Relaxed crystal structures

Zr2Cr3Si5 (P63/mmc), relaxed in r2SCAN:
{"group": "P6_3/mmc", "cell": {"a": 3.973, "c": 23.514}, "sites": [["Zr", "4e", 0, 0, 0.1332], ["Cr", "2a", 0, 0, 0], ["Cr", "4f", "1/3", "2/3", 0.0373], ["Si", "2b", 0, 0, 0.25], ["Si", "4f", "1/3", "2/3", 0.1987], ["Si", "4f", "1/3", "2/3", 0.568]]}

Zr2Cr3Si5 (P4/mnc), relaxed in r2SCAN:
{"group": "P4/mnc", "cell": {"a": 10.522, "c": 5.253}, "sites": [["Zr", "8h", 0.2626, 0.4238, 0], ["Cr", "8h", 0.1416, 0.1186, 0], ["Cr", "4d", 0, 0.5, 0.25], ["Si", "8g", 0.174, 0.674, 0.25], ["Si", "4e", 0, 0, 0.2745], ["Si", "8h", 0.0288, 0.3134, 0]]}

Zr2Cr3Si5 (Ibam), relaxed in r2SCAN:
{"group": "Ibam", "cell": {"a": 9.29, "b": 12.019, "c": 5.243}, "sites": [["Zr", "8j", 0.2379, 0.3583, 0], ["Cr", "4a", 0, 0, 0.25], ["Cr", "8j", 0.0795, 0.651, 0], ["Si", "4b", 0.5, 0, 0.25], ["Si", "8g", 0, 0.2032, 0.25], ["Si", "8j", 0.188, 0.0916, 0]]}

Zr2Cr3Si5 (Fmmm), relaxed in r2SCAN:
{"group": "Fmmm", "cell": {"a": 5.126, "b": 8.554, "c": 13.841}, "sites": [["Zr", "8i", 0, 0, 0.323], ["Cr", "4a", 0, 0, 0], ["Cr", "8e", 0.25, 0.25, 0], ["Si", "4b", 0, 0, 0.5], ["Si", "16m", 0, 0.1633, 0.153]]}

Zr2Cr3Si5 (P1), relaxed in r2SCAN:
{"group": "P1", "cell": {"a": 9.829, "b": 9.631, "c": 5.065, "alpha": 74.83, "beta": 75.2, "gamma": 87.19}, "sites": [["Cr", "1a", 0.245, 0, 0.8775], ["Zr", "1a", 0.711, -0.0042, 0.152], ["Zr", "1a", -0.0075, 0.7279, 0.1491], ["Zr", "1a", -0.0118, 0.2718, 0.875], ["Cr", "1a", 0.1701, 0.8152, 0.5161], ["Zr", "1a", 0.7961, 0.1912, 0.5115], ["Zr", "1a", 0.1823, 0.19, 0.3159], ["Zr", "1a", 0.7957, 0.8035, 0.7126], ["Si", "1a", -0.0124, -0.0019, 0.2633], ["Si", "1a", -0.0124, -0.0017, 0.7625], ["Si", "1a", 0.2745, 0.7228, 0.0113], ["Si", "1a", 0.7004, 0.2865, 0.0125], ["Si", "1a", 0.2757, 0.2814, 0.7244], ["Si", "1a", 0.7091, 0.703, 0.3163], ["Si", "1a", 0.401, 0.5795, 0.5196], ["Si", "1a", 0.5855, 0.4119, 0.4995], ["Si", "1a", 0.4008, 0.4145, 0.1139], ["Si", "1a", 0.5901, 0.577, 0.8757], ["Si", "1a", 0.3898, -0.0092, 0.3047], ["Si", "1a", 0.5779, -0.0002, 0.7125], ["Si", "1a", -0.0037, 0.5906, 0.7142], ["Si", "1a", -0.0065, 0.4104, 0.3011], ["Si", "1a", 0.5034, 0.7879, 0.1057], ["Cr", "1a", 0.4838, 0.794, 0.6144], ["Cr", "1a", 0.4851, 0.202, 0.9101], ["Cr", "1a", 0.4847, 0.199, 0.4135], ["Cr", "1a", 0.1973, 0.5012, 0.9088], ["Cr", "1a", 0.1967, 0.502, 0.4085], ["Cr", "1a", 0.791, 0.4992, 0.1061], ["Cr", "1a", 0.795, 0.4935, 0.6076]]}

Zr2Cr3Si5 (P-4m2), relaxed in r2SCAN:
{"group": "P-4m2", "cell": {"a": 3.841, "c": 20.439}, "sites": [["Si", "1a", 0, 0, 0], ["Si", "1b", 0.5, 0.5, 0], ["Cr", "2g", 0, 0.5, 0.0766], ["Cr", "2g", 0, 0.5, 0.9235], ["Si", "2e", 0, 0, 0.1466], ["Zr", "2f", 0.5, 0.5, 0.2071], ["Si", "2e", 0, 0, 0.2585], ["Si", "2g", 0, 0.5, 0.6828], ["Zr", "2g", 0, 0.5, 0.3695], ["Si", "2g", 0, 0.5, 0.5712], ["Cr", "1d", 0, 0, 0.5], ["Cr", "1c", 0.5, 0.5, 0.5]]}

Zr2Cr3Si5 (Ima2), relaxed in r2SCAN:
{"group": "Ima2", "cell": {"a": 5.054, "b": 16.27, "c": 7.554}, "sites": [["Zr", "4b", 0.25, 0.1385, 0.12], ["Zr", "4b", 0.25, 0.8542, 0.8771], ["Cr", "4b", 0.25, 0.9456, 0.248], ["Cr", "8c", -0.0009, 0.3097, -0.0014], ["Si", "4b", 0.25, 0.2911, 0.2891], ["Si", "4b", 0.25, 0.7086, 0.7055], ["Si", "4b", 0.25, 0.0658, 0.4479], ["Si", "4b", 0.25, 0.9371, 0.5837], ["Si", "4a", 0, 0, -0.0276]]}

Zr8Cr7Si15 (C2), relaxed in r2SCAN:
{"group": "C2", "cell": {"a": 5.084, "b": 18.918, "c": 9.767, "beta": 104.64}, "sites": [["Zr", "2a", 0, 0, 0], ["Zr", "2a", 0, 0.2726, 0], ["Zr", "4c", 0.0957, 0.7347, 0.196], ["Zr", "4c", 0.1043, 0.5389, 0.1995], ["Zr", "4c", 0.1345, 0.1364, 0.2747], ["Cr", "2b", 0, 0.2405, 0.5], ["Cr", "2b", 0, 0.5349, 0.5], ["Cr", "2b", 0, 0.7441, 0.5], ["Cr", "4c", 0.1509, 0.888, 0.7952], ["Cr", "4c", 0.1553, 0.3842, 0.8016], ["Si", "2a", 0, 0.431, 0], ["Si", "2a", 0, 0.842, 0], ["Si", "2b", 0, 0.0394, 0.5], ["Si", "4c", 0.1419, 0.2817, 0.2878], ["Si", "4c", 0.155, 0.4288, 0.4052], ["Si", "4c", 0.1581, 0.9899, 0.2875], ["Si", "4c", 0.1906, 0.6401, 0.4165], ["Si", "4c", 0.2008, 0.8458, 0.4088], ["Si", "4c", 0.2493, 0.6362, 0.9996]]}

Zr2Cr3Si5 (C2/c), relaxed in r2SCAN:
{"group": "C2/c", "cell": {"a": 10.109, "b": 11.603, "c": 5.128, "beta": 103.81}, "sites": [["Zr", "8f", 0.111, 0.1917, 0.0515], ["Cr", "4e", 0, 0.4172, 0.25], ["Cr", "8f", 0.1994, 0.0777, 0.5975], ["Si", "4e", 0, 0.0023, 0.25], ["Si", "8f", 0.145, 0.2875, 0.5676], ["Si", "8f", 0.1453, 0.4271, 0.9493]]}

Zr2Cr3Si5 (C2/c), no spin, relaxed in r2SCAN:
{"group": "C2/c", "cell": {"a": 10.167, "b": 11.391, "c": 5.081, "beta": 103.97}, "sites": [["Zr", "8f", 0.1117, 0.1944, 0.0557], ["Cr", "4e", 0, 0.418, 0.25], ["Cr", "8f", 0.1922, 0.0806, 0.5951], ["Si", "4e", 0, 0.0008, 0.25], ["Si", "8f", 0.1472, 0.2913, 0.5674], ["Si", "8f", 0.151, 0.4338, 0.963]]}
